Relaxed structures from a DFT study of Hf(OiPr)4 adsorbed on Si(100)-(2×1), with one Cl on each dimer atom

They can include metastable forms and reference structures, such as a clean host or a free molecule. Learned potentials proposed many of the starting structures, and made any amorphous part.

A slab (C12Cl16H60HfO4Si112), relaxed in r2SCAN+rVV10 with the first 64 atoms held:
205
Lattice="15.3747 0 0 0 15.3747 0 0 0 35" pbc="T T F"
H 1.139 0 5.004
H 2.705 0 5.004
H 4.983 0 5.004
H 6.548 0 5.004
H 8.826 0 5.004
H 10.392 0 5.004
H 12.67 0 5.004
H 14.236 0 5.004
H 1.137 3.844 5
H 2.707 3.844 5
H 4.981 3.844 5
H 6.55 3.844 5
H 8.824 3.844 5
H 10.394 3.844 5
H 12.668 3.844 5
H 14.238 3.844 5
H 1.139 7.687 5.004
H 2.705 7.687 5.004
H 4.983 7.687 5.004
H 6.548 7.687 5.004
H 8.826 7.687 5.004
H 10.392 7.687 5.004
H 12.67 7.687 5.004
H 14.236 7.687 5.004
H 1.137 11.531 5
H 2.707 11.531 5
H 4.981 11.531 5
H 6.55 11.531 5
H 8.824 11.531 5
H 10.394 11.531 5
H 12.668 11.531 5
H 14.238 11.531 5
Si 0 0 5.927
Si 3.844 0 5.927
Si 7.687 0 5.927
Si 11.531 0 5.927
Si 0 3.844 5.927
Si 3.844 3.844 5.927
Si 7.687 3.844 5.927
Si 11.531 3.844 5.927
Si 0 7.687 5.927
Si 3.844 7.687 5.927
Si 7.687 7.687 5.927
Si 11.531 7.687 5.927
Si 0 11.531 5.927
Si 3.844 11.531 5.927
Si 7.687 11.531 5.927
Si 11.531 11.531 5.927
Si 0 1.922 7.286
Si 3.844 1.922 7.286
Si 7.687 1.922 7.286
Si 11.531 1.922 7.286
Si 0 5.766 7.286
Si 3.844 5.766 7.286
Si 7.687 5.766 7.286
Si 11.531 5.766 7.286
Si 0 9.609 7.286
Si 3.844 9.609 7.286
Si 7.687 9.609 7.286
Si 11.531 9.609 7.286
Si 0 13.453 7.286
Si 3.844 13.453 7.286
Si 7.687 13.453 7.286
Si 11.531 13.453 7.286
Si 1.921 1.954 8.644
Si 5.765 1.953 8.642
Si 9.61 1.953 8.642
Si 13.453 1.953 8.644
Si 1.922 5.735 8.645
Si 5.765 5.735 8.643
Si 9.609 5.735 8.643
Si 13.453 5.734 8.645
Si 1.921 9.638 8.644
Si 5.764 9.642 8.641
Si 9.611 9.642 8.641
Si 13.454 9.639 8.644
Si 1.921 13.423 8.644
Si 5.765 13.423 8.643
Si 9.61 13.423 8.643
Si 13.453 13.423 8.645
Si 1.919 0.002 9.924
Si 5.765 0.001 9.922
Si 9.61 0.001 9.922
Si 13.453 0.002 9.927
Si 1.92 7.686 9.926
Si 5.762 7.69 9.919
Si 9.612 7.69 9.919
Si 13.454 7.687 9.926
Si 1.921 3.843 10.081
Si 5.764 3.842 10.076
Si 9.61 3.842 10.077
Si 13.453 3.843 10.082
Si 1.92 11.53 10.078
Si 5.764 11.531 10.077
Si 9.61 11.531 10.076
Si 13.454 11.531 10.079
Si 3.842 0.003 11.244
Si 7.688 0.002 11.243
Si 11.53 0.004 11.248
Si 3.843 7.687 11.246
Si 7.687 7.696 11.233
Si 11.531 7.688 11.246
Si -0.001 0.003 11.253
Si -0.001 7.684 11.252
Si -0.001 3.844 11.482
Si 3.844 3.843 11.476
Si 7.687 3.841 11.47
Si 11.53 3.843 11.478
Si -0.001 11.531 11.479
Si 3.842 11.528 11.473
Si 7.687 11.529 11.471
Si 11.532 11.53 11.475
Si -0.001 1.831 12.738
Si 3.846 1.829 12.729
Si 7.687 1.828 12.727
Si 11.526 1.83 12.735
Si -0.001 5.856 12.739
Si 3.847 5.858 12.727
Si 7.686 5.864 12.7
Si 11.527 5.858 12.727
Si -0.001 9.515 12.732
Si 3.844 9.516 12.729
Si 7.687 9.517 12.724
Si 11.53 9.516 12.728
Si -0.001 13.546 12.732
Si 3.839 13.545 12.719
Si 7.688 13.543 12.718
Si 11.532 13.546 12.724
Si 1.927 1.211 13.946
Si 5.768 1.201 13.941
Si 9.603 1.206 13.95
Si 13.448 1.212 13.948
Si 1.928 6.476 13.944
Si 5.777 6.474 13.93
Si 9.597 6.476 13.928
Si 13.445 6.476 13.946
Si 1.923 8.896 13.943
Si 5.767 8.892 13.938
Si 9.607 8.893 13.937
Si 13.451 8.896 13.944
Si 1.924 14.166 13.943
Si 5.763 14.157 13.925
Si 9.608 14.162 13.932
Si 13.45 14.167 13.944
Cl 5.834 5.749 15.848
Cl 9.533 5.754 15.847
Cl 1.949 1.913 15.885
Cl 5.787 1.888 15.881
Cl 9.574 1.894 15.89
Cl 13.431 1.913 15.887
Cl 1.95 5.777 15.884
Cl 13.42 5.776 15.885
Cl 1.925 9.598 15.88
Cl 5.768 9.582 15.879
Cl 9.606 9.584 15.877
Cl 13.45 9.599 15.88
Cl 5.747 13.427 15.852
Cl 9.612 13.442 15.864
Cl 1.928 13.465 15.879
Cl 13.447 13.465 15.881
H 4.192 4 17.35
H 7.601 15.116 17.456
H 10.955 4.077 17.558
O 5.938 3.944 18.394
C 4.526 3.997 18.398
O 9.122 3.993 18.44
C 7.593 15.261 18.545
H 4.297 1.856 18.581
C 10.525 4.088 18.571
H 4.489 6.15 18.55
H 10.475 6.244 18.676
H 5.45 15.038 18.671
H 9.745 15.139 18.675
O 7.556 1.272 18.787
H 10.792 1.961 18.832
H 6.349 13.536 18.934
H 8.916 13.599 18.95
H 2.978 5.365 19.041
H 2.862 2.775 19.061
C 3.954 2.764 19.08
C 4.067 5.284 19.062
C 6.347 14.612 19.122
C 8.868 14.676 19.128
Hf 7.529 3.143 19.162
C 10.885 5.404 19.239
C 11.067 2.89 19.335
H 11.969 5.525 19.3
H 12.156 2.931 19.41
H 4.277 2.73 20.126
H 4.398 5.303 20.104
H 6.309 14.776 20.201
H 8.898 14.85 20.207
H 10.654 2.873 20.349
H 10.473 5.433 20.251
O 7.5 3.358 21.066
H 5.955 1.45 22.131
H 7.669 1.045 22.318
H 5.204 3.871 22.348
C 7.233 3.156 22.432
C 6.872 1.7 22.673
H 6.404 5.135 22.663
C 6.131 4.101 22.879
H 8.151 3.393 22.988
H 6.709 1.507 23.735
H 5.946 4.005 23.951

A slab (C12Cl16H60HfO4Si112), relaxed in r2SCAN+rVV10 with the first 64 atoms held:
205
Lattice="15.3747 0 0 0 15.3747 0 0 0 35" pbc="T T F"
H 1.139 0 5.004
H 2.705 0 5.004
H 4.983 0 5.004
H 6.548 0 5.004
H 8.826 0 5.004
H 10.392 0 5.004
H 12.67 0 5.004
H 14.236 0 5.004
H 1.137 3.844 5
H 2.707 3.844 5
H 4.981 3.844 5
H 6.55 3.844 5
H 8.824 3.844 5
H 10.394 3.844 5
H 12.668 3.844 5
H 14.238 3.844 5
H 1.139 7.687 5.004
H 2.705 7.687 5.004
H 4.983 7.687 5.004
H 6.548 7.687 5.004
H 8.826 7.687 5.004
H 10.392 7.687 5.004
H 12.67 7.687 5.004
H 14.236 7.687 5.004
H 1.137 11.531 5
H 2.707 11.531 5
H 4.981 11.531 5
H 6.55 11.531 5
H 8.824 11.531 5
H 10.394 11.531 5
H 12.668 11.531 5
H 14.238 11.531 5
Si 0 0 5.927
Si 3.844 0 5.927
Si 7.687 0 5.927
Si 11.531 0 5.927
Si 0 3.844 5.927
Si 3.844 3.844 5.927
Si 7.687 3.844 5.927
Si 11.531 3.844 5.927
Si 0 7.687 5.927
Si 3.844 7.687 5.927
Si 7.687 7.687 5.927
Si 11.531 7.687 5.927
Si 0 11.531 5.927
Si 3.844 11.531 5.927
Si 7.687 11.531 5.927
Si 11.531 11.531 5.927
Si 0 1.922 7.286
Si 3.844 1.922 7.286
Si 7.687 1.922 7.286
Si 11.531 1.922 7.286
Si 0 5.766 7.286
Si 3.844 5.766 7.286
Si 7.687 5.766 7.286
Si 11.531 5.766 7.286
Si 0 9.609 7.286
Si 3.844 9.609 7.286
Si 7.687 9.609 7.286
Si 11.531 9.609 7.286
Si 0 13.453 7.286
Si 3.844 13.453 7.286
Si 7.687 13.453 7.286
Si 11.531 13.453 7.286
Si 1.921 1.951 8.644
Si 5.765 1.953 8.642
Si 9.61 1.953 8.641
Si 13.453 1.952 8.644
Si 1.921 5.735 8.645
Si 5.765 5.735 8.643
Si 9.609 5.734 8.643
Si 13.453 5.735 8.644
Si 1.921 9.64 8.643
Si 5.765 9.64 8.642
Si 9.61 9.639 8.642
Si 13.453 9.64 8.644
Si 1.922 13.422 8.644
Si 5.765 13.422 8.643
Si 9.609 13.422 8.643
Si 13.453 13.422 8.644
Si 1.921 -0.001 9.925
Si 5.763 0.002 9.92
Si 9.611 0.002 9.92
Si 13.453 -0.001 9.925
Si 1.919 7.689 9.925
Si 5.764 7.688 9.922
Si 9.61 7.687 9.922
Si 13.453 7.688 9.925
Si 1.92 3.843 10.079
Si 5.764 3.843 10.077
Si 9.609 3.843 10.077
Si 13.453 3.843 10.079
Si 1.921 11.53 10.08
Si 5.764 11.53 10.077
Si 9.61 11.53 10.076
Si 13.453 11.53 10.08
Si 3.844 -0.001 11.246
Si 7.687 0.005 11.236
Si 11.53 -0.001 11.246
Si 3.842 7.69 11.245
Si 7.687 7.687 11.242
Si 11.53 7.688 11.246
Si 15.373 7.689 11.251
Si -0.001 15.372 11.25
Si -0.001 3.843 11.478
Si 3.842 3.84 11.474
Si 7.687 3.84 11.473
Si 11.531 3.842 11.475
Si -0.001 11.531 11.48
Si 3.843 11.529 11.476
Si 7.687 11.528 11.47
Si 11.53 11.53 11.476
Si -0.001 1.828 12.73
Si 3.845 1.827 12.729
Si 7.686 1.827 12.727
Si 11.529 1.828 12.728
Si -0.001 5.858 12.731
Si 3.839 5.857 12.719
Si 7.687 5.855 12.718
Si 11.531 5.857 12.725
Si -0.001 9.518 12.735
Si 3.846 9.515 12.731
Si 7.686 9.514 12.724
Si 11.527 9.516 12.729
Si -0.001 13.543 12.735
Si 3.845 13.544 12.726
Si 7.687 13.549 12.706
Si 11.526 13.545 12.728
Si 1.922 1.208 13.942
Si 5.766 1.2 13.941
Si 9.607 1.204 13.939
Si 13.45 1.208 13.942
Si 1.923 6.478 13.941
Si 5.763 6.471 13.926
Si 9.607 6.475 13.932
Si 13.45 6.479 13.943
Si 1.924 8.897 13.945
Si 5.769 8.891 13.944
Si 9.604 8.893 13.942
Si 13.447 8.899 13.945
Si 1.925 14.163 13.942
Si 5.773 14.155 13.932
Si 9.598 14.16 13.936
Si 13.447 14.163 13.943
Cl 5.819 13.421 15.85
Cl 1.923 1.911 15.878
Cl 5.767 1.89 15.882
Cl 9.608 1.902 15.877
Cl 13.45 1.909 15.879
Cl 5.747 5.734 15.851
Cl 1.927 5.776 15.878
Cl 9.607 5.764 15.867
Cl 13.446 5.778 15.88
Cl 1.935 9.599 15.882
Cl 5.792 9.579 15.882
Cl 9.58 9.586 15.879
Cl 13.427 9.601 15.884
Cl 9.549 13.437 15.856
Cl 1.944 13.459 15.88
Cl 13.428 13.464 15.882
H 7.547 7.557 17.399
H 4.102 11.489 17.364
H 11.246 11.675 17.358
C 4.007 11.533 18.449
O 9.509 11.654 18.419
C 10.921 11.681 18.409
C 7.529 7.723 18.485
H 5.372 7.767 18.552
H 11.112 9.537 18.599
H 4.947 13.452 18.609
H 10.995 13.833 18.556
H 9.647 7.365 18.693
O 7.655 9.105 18.706
H 3.003 11.886 18.694
O 6.351 11.984 18.699
H 4.125 10.519 18.846
H 8.644 5.923 18.924
H 6.07 6.171 18.873
C 6.197 7.243 19.038
C 5.064 12.449 19.045
H 12.498 13.025 19.034
C 8.708 6.997 19.111
C 11.474 10.44 19.093
H 12.566 10.43 19.066
C 11.408 12.961 19.066
Hf 7.895 10.931 19.22
H 6.15 7.436 20.112
H 11.156 10.419 20.14
H 11.088 12.987 20.111
H 8.719 7.162 20.191
C 4.932 12.56 20.556
H 3.964 12.983 20.832
H 5.018 11.57 21.014
H 5.719 13.195 20.964
O 8.051 10.976 21.126
H 7.665 8.526 22.115
H 6.182 9.483 22.259
H 9.922 9.636 22.495
C 8.007 10.617 22.485
C 7.189 9.348 22.656
H 9.996 11.371 22.846
C 9.423 10.459 23.013
H 7.513 11.436 23.026
H 7.112 9.072 23.709
H 9.417 10.241 24.082

A slab (C12Cl16H60HfO4Si112), relaxed in r2SCAN+rVV10 with the first 64 atoms held:
205
Lattice="15.3747 0 0 0 15.3747 0 0 0 35" pbc="T T F"
H 1.139 0 5.004
H 2.705 0 5.004
H 4.983 0 5.004
H 6.548 0 5.004
H 8.826 0 5.004
H 10.392 0 5.004
H 12.67 0 5.004
H 14.236 0 5.004
H 1.137 3.844 5
H 2.707 3.844 5
H 4.981 3.844 5
H 6.55 3.844 5
H 8.824 3.844 5
H 10.394 3.844 5
H 12.668 3.844 5
H 14.238 3.844 5
H 1.139 7.687 5.004
H 2.705 7.687 5.004
H 4.983 7.687 5.004
H 6.548 7.687 5.004
H 8.826 7.687 5.004
H 10.392 7.687 5.004
H 12.67 7.687 5.004
H 14.236 7.687 5.004
H 1.137 11.531 5
H 2.707 11.531 5
H 4.981 11.531 5
H 6.55 11.531 5
H 8.824 11.531 5
H 10.394 11.531 5
H 12.668 11.531 5
H 14.238 11.531 5
Si 0 0 5.927
Si 3.844 0 5.927
Si 7.687 0 5.927
Si 11.531 0 5.927
Si 0 3.844 5.927
Si 3.844 3.844 5.927
Si 7.687 3.844 5.927
Si 11.531 3.844 5.927
Si 0 7.687 5.927
Si 3.844 7.687 5.927
Si 7.687 7.687 5.927
Si 11.531 7.687 5.927
Si 0 11.531 5.927
Si 3.844 11.531 5.927
Si 7.687 11.531 5.927
Si 11.531 11.531 5.927
Si 0 1.922 7.286
Si 3.844 1.922 7.286
Si 7.687 1.922 7.286
Si 11.531 1.922 7.286
Si 0 5.766 7.286
Si 3.844 5.766 7.286
Si 7.687 5.766 7.286
Si 11.531 5.766 7.286
Si 0 9.609 7.286
Si 3.844 9.609 7.286
Si 7.687 9.609 7.286
Si 11.531 9.609 7.286
Si 0 13.453 7.286
Si 3.844 13.453 7.286
Si 7.687 13.453 7.286
Si 11.531 13.453 7.286
Si 1.923 1.953 8.643
Si 5.766 1.952 8.645
Si 9.609 1.952 8.645
Si 13.452 1.952 8.643
Si 1.923 5.734 8.64
Si 5.766 5.737 8.645
Si 9.608 5.737 8.644
Si 13.451 5.733 8.641
Si 1.922 9.64 8.643
Si 5.766 9.641 8.645
Si 9.609 9.641 8.645
Si 13.453 9.64 8.643
Si 1.923 13.422 8.642
Si 5.766 13.421 8.644
Si 9.608 13.421 8.644
Si 13.452 13.423 8.642
Si 1.923 0 9.922
Si 13.452 0 9.922
Si 1.925 7.685 9.919
Si 5.767 7.689 9.927
Si 9.608 7.689 9.926
Si 13.45 7.685 9.919
Si 5.768 15.373 9.925
Si 9.608 15.373 9.926
Si 1.923 3.844 10.076
Si 5.767 3.845 10.079
Si 9.608 3.845 10.079
Si 13.452 3.844 10.076
Si 1.923 11.533 10.076
Si 5.766 11.532 10.082
Si 9.609 11.532 10.082
Si 13.452 11.533 10.077
Si 0.001 -0.001 11.242
Si 0 7.679 11.232
Si 3.844 7.688 11.246
Si 11.531 7.688 11.247
Si 3.845 15.372 11.245
Si 11.531 15.372 11.246
Si 7.687 7.691 11.253
Si 7.688 15.372 11.253
Si 0 3.846 11.47
Si 3.845 3.846 11.473
Si 7.688 3.845 11.479
Si 11.53 3.846 11.474
Si 0 11.534 11.47
Si 3.843 11.532 11.477
Si 7.688 11.531 11.482
Si 11.532 11.532 11.478
Si 0.001 1.832 12.717
Si 3.848 1.83 12.72
Si 7.688 1.829 12.732
Si 11.529 1.83 12.722
Si 0 5.857 12.723
Si 3.843 5.859 12.728
Si 7.687 5.86 12.733
Si 11.532 5.859 12.729
Si -0.001 9.511 12.699
Si 3.84 9.517 12.727
Si 7.687 9.519 12.741
Si 11.535 9.517 12.728
Si 0.002 13.548 12.726
Si 3.841 13.546 12.731
Si 7.688 13.544 12.739
Si 11.536 13.546 12.732
Si 1.924 1.217 13.928
Si 5.764 1.209 13.943
Si 9.612 1.209 13.944
Si 13.454 1.217 13.929
Si 1.92 6.482 13.937
Si 5.763 6.479 13.944
Si 9.611 6.479 13.944
Si 13.455 6.482 13.937
Si 1.909 8.899 13.928
Si 5.758 8.899 13.946
Si 9.616 8.899 13.946
Si 13.465 8.899 13.93
Si 1.92 14.172 13.946
Si 5.761 14.164 13.947
Si 9.615 14.164 13.947
Si 13.46 14.173 13.943
Cl 1.844 9.619 15.847
Cl 13.526 9.62 15.85
Cl 1.939 1.948 15.854
Cl 5.757 1.912 15.88
Cl 9.614 1.913 15.879
Cl 13.445 1.943 15.857
Cl 1.92 5.794 15.878
Cl 5.761 5.777 15.881
Cl 9.612 5.777 15.881
Cl 13.457 5.791 15.878
Cl 5.731 9.598 15.886
Cl 9.642 9.599 15.886
Cl 1.898 13.484 15.885
Cl 5.739 13.463 15.887
Cl 9.636 13.461 15.886
Cl 13.492 13.487 15.883
H 12.003 11.38 17.408
H 0.026 0.291 17.46
H 3.361 11.302 17.463
O 1.57 11.395 18.427
C 12.358 11.383 18.45
O 13.77 11.425 18.42
C 0.046 0.127 18.546
C 2.979 11.305 18.494
H 2.202 0.237 18.62
H 2.938 9.152 18.638
H 12.321 9.232 18.616
H 12.147 13.526 18.633
H 13.283 0.361 18.73
H 3.261 13.437 18.703
O 0.006 14.114 18.766
H 1.389 1.775 18.949
H 14.197 1.855 18.988
C 1.339 0.695 19.107
H 10.813 10.02 19.108
C 11.902 10.101 19.124
H 10.715 12.618 19.141
C 11.807 12.621 19.14
C 14.194 0.777 19.163
H 4.459 9.883 19.179
C 3.373 10.001 19.167
Hf 15.363 12.245 19.166
C 3.552 12.517 19.212
H 4.644 12.474 19.245
H 1.398 0.498 20.18
H 14.18 0.599 20.241
H 3.01 9.991 20.198
H 12.236 10.089 20.165
H 3.18 12.555 20.241
H 12.15 12.655 20.179
O 15.356 12.041 21.067
H 13.972 10.117 22.296
H 1.146 10.036 22.384
H 13.143 11.674 22.455
C 15.298 11.805 22.45
H 2.059 11.537 22.612
C 14.001 11.09 22.791
C 1.143 11.009 22.881
H 15.312 12.781 22.957
H 13.913 10.935 23.868
H 1.141 10.848 23.961

A slab (C12Cl16H60HfO4Si112), relaxed in r2SCAN+rVV10 with the first 64 atoms held:
205
Lattice="15.3747 0 0 0 15.3747 0 0 0 35" pbc="T T F"
H 1.139 0 5.004
H 2.705 0 5.004
H 4.983 0 5.004
H 6.548 0 5.004
H 8.826 0 5.004
H 10.392 0 5.004
H 12.67 0 5.004
H 14.236 0 5.004
H 1.137 3.844 5
H 2.707 3.844 5
H 4.981 3.844 5
H 6.55 3.844 5
H 8.824 3.844 5
H 10.394 3.844 5
H 12.668 3.844 5
H 14.238 3.844 5
H 1.139 7.687 5.004
H 2.705 7.687 5.004
H 4.983 7.687 5.004
H 6.548 7.687 5.004
H 8.826 7.687 5.004
H 10.392 7.687 5.004
H 12.67 7.687 5.004
H 14.236 7.687 5.004
H 1.137 11.531 5
H 2.707 11.531 5
H 4.981 11.531 5
H 6.55 11.531 5
H 8.824 11.531 5
H 10.394 11.531 5
H 12.668 11.531 5
H 14.238 11.531 5
Si 0 0 5.927
Si 3.844 0 5.927
Si 7.687 0 5.927
Si 11.531 0 5.927
Si 0 3.844 5.927
Si 3.844 3.844 5.927
Si 7.687 3.844 5.927
Si 11.531 3.844 5.927
Si 0 7.687 5.927
Si 3.844 7.687 5.927
Si 7.687 7.687 5.927
Si 11.531 7.687 5.927
Si 0 11.531 5.927
Si 3.844 11.531 5.927
Si 7.687 11.531 5.927
Si 11.531 11.531 5.927
Si 0 1.922 7.286
Si 3.844 1.922 7.286
Si 7.687 1.922 7.286
Si 11.531 1.922 7.286
Si 0 5.766 7.286
Si 3.844 5.766 7.286
Si 7.687 5.766 7.286
Si 11.531 5.766 7.286
Si 0 9.609 7.286
Si 3.844 9.609 7.286
Si 7.687 9.609 7.286
Si 11.531 9.609 7.286
Si 0 13.453 7.286
Si 3.844 13.453 7.286
Si 7.687 13.453 7.286
Si 11.531 13.453 7.286
Si 1.921 1.955 8.641
Si 5.766 1.954 8.641
Si 9.61 1.951 8.644
Si 13.452 1.952 8.645
Si 1.922 5.735 8.644
Si 5.766 5.735 8.644
Si 9.609 5.734 8.644
Si 13.453 5.734 8.645
Si 1.921 9.639 8.642
Si 5.766 9.639 8.642
Si 9.61 9.641 8.643
Si 13.453 9.64 8.644
Si 1.921 13.422 8.642
Si 5.766 13.422 8.642
Si 9.61 13.424 8.645
Si 13.453 13.424 8.646
Si 1.918 0.003 9.918
Si 5.769 0.002 9.918
Si 9.612 0.001 9.928
Si 13.451 0.001 9.929
Si 1.922 7.688 9.923
Si 5.766 7.688 9.923
Si 9.611 7.688 9.922
Si 13.453 7.688 9.923
Si 1.922 3.843 10.079
Si 5.766 3.843 10.078
Si 9.61 3.842 10.08
Si 13.453 3.842 10.082
Si 1.92 11.53 10.075
Si 5.767 11.53 10.075
Si 9.611 11.532 10.079
Si 13.452 11.531 10.079
Si 0.001 0.002 11.248
Si 3.843 0.006 11.23
Si 7.687 0.002 11.246
Si 0 7.688 11.246
Si 3.844 7.689 11.246
Si 7.69 7.69 11.243
Si 11.531 7.687 11.246
Si 11.531 0 11.259
Si 0.001 3.841 11.478
Si 3.844 3.841 11.475
Si 7.688 3.841 11.476
Si 11.531 3.841 11.481
Si 0 11.531 11.475
Si 3.843 11.529 11.467
Si 7.689 11.531 11.473
Si 11.532 11.532 11.479
Si 0.006 1.828 12.736
Si 3.844 1.823 12.722
Si 7.684 1.827 12.732
Si 11.531 1.83 12.743
Si 0 5.858 12.725
Si 3.844 5.857 12.723
Si 7.691 5.859 12.72
Si 11.531 5.859 12.728
Si 0.001 9.517 12.728
Si 3.844 9.52 12.727
Si 7.689 9.518 12.726
Si 11.531 9.516 12.728
Si 0.003 13.545 12.725
Si 7.686 13.545 12.723
Si 11.531 13.543 12.741
Si 3.843 13.55 12.698
Si 1.93 1.202 13.948
Si 5.761 1.201 13.942
Si 9.603 1.206 13.949
Si 13.459 1.208 13.949
Si 1.923 6.479 13.934
Si 5.769 6.482 13.927
Si 9.609 6.477 13.94
Si 13.454 6.477 13.94
Si 1.923 8.897 13.941
Si 5.766 8.899 13.937
Si 9.609 8.897 13.941
Si 13.454 8.897 13.941
Si 1.932 14.154 13.93
Si 5.756 14.153 13.927
Si 9.602 14.162 13.945
Si 13.46 14.163 13.946
Cl 1.976 13.401 15.839
Cl 5.71 13.404 15.836
Cl 1.969 1.909 15.881
Cl 5.734 1.908 15.876
Cl 9.579 1.888 15.896
Cl 13.475 1.895 15.892
Cl 1.92 5.774 15.87
Cl 5.786 5.782 15.864
Cl 9.607 5.767 15.873
Cl 13.456 5.769 15.875
Cl 1.923 9.585 15.882
Cl 5.767 9.585 15.878
Cl 9.607 9.602 15.876
Cl 13.454 9.601 15.876
Cl 9.576 13.469 15.887
Cl 13.481 13.471 15.888
H 3.94 4.099 17.352
H 7.24 15.163 17.487
H 0.644 15.177 17.613
C 3.972 3.921 18.436
H 6.128 4.055 18.497
C 6.962 15.113 18.55
O 3.952 2.531 18.637
H 1.832 4.132 18.641
H 6.968 12.955 18.58
O 5.557 15.184 18.63
H 0.918 12.981 18.733
C 0.978 15.136 18.659
O 2.388 15.165 18.661
H 7.234 1.86 18.841
H 0.789 1.895 18.923
H 2.735 5.631 18.917
H 5.302 5.58 18.855
C 5.263 4.498 18.995
H 8.518 13.688 19.025
C 2.744 4.55 19.072
C 7.434 13.784 19.114
H 8.681 0.898 19.181
H 14.782 13.764 19.233
Hf 3.975 0.724 19.27
C 7.593 0.921 19.268
C 0.497 13.832 19.271
C 0.424 0.976 19.387
H 14.707 0.989 19.359
H 5.332 4.283 20.064
H 2.738 4.353 20.148
H 7.162 13.709 20.17
H 7.33 0.898 20.33
H 0.814 13.769 20.315
H 0.743 0.964 20.434
O 4 0.785 21.183
H 5.775 2.363 22.333
H 4.222 3.212 22.279
C 4.048 1.085 22.555
H 2.066 1.916 22.644
C 4.774 2.404 22.765
H 2.131 0.168 22.927
H 4.613 0.284 23.052
C 2.638 1.115 23.119
H 4.863 2.636 23.828
H 2.652 1.29 24.196
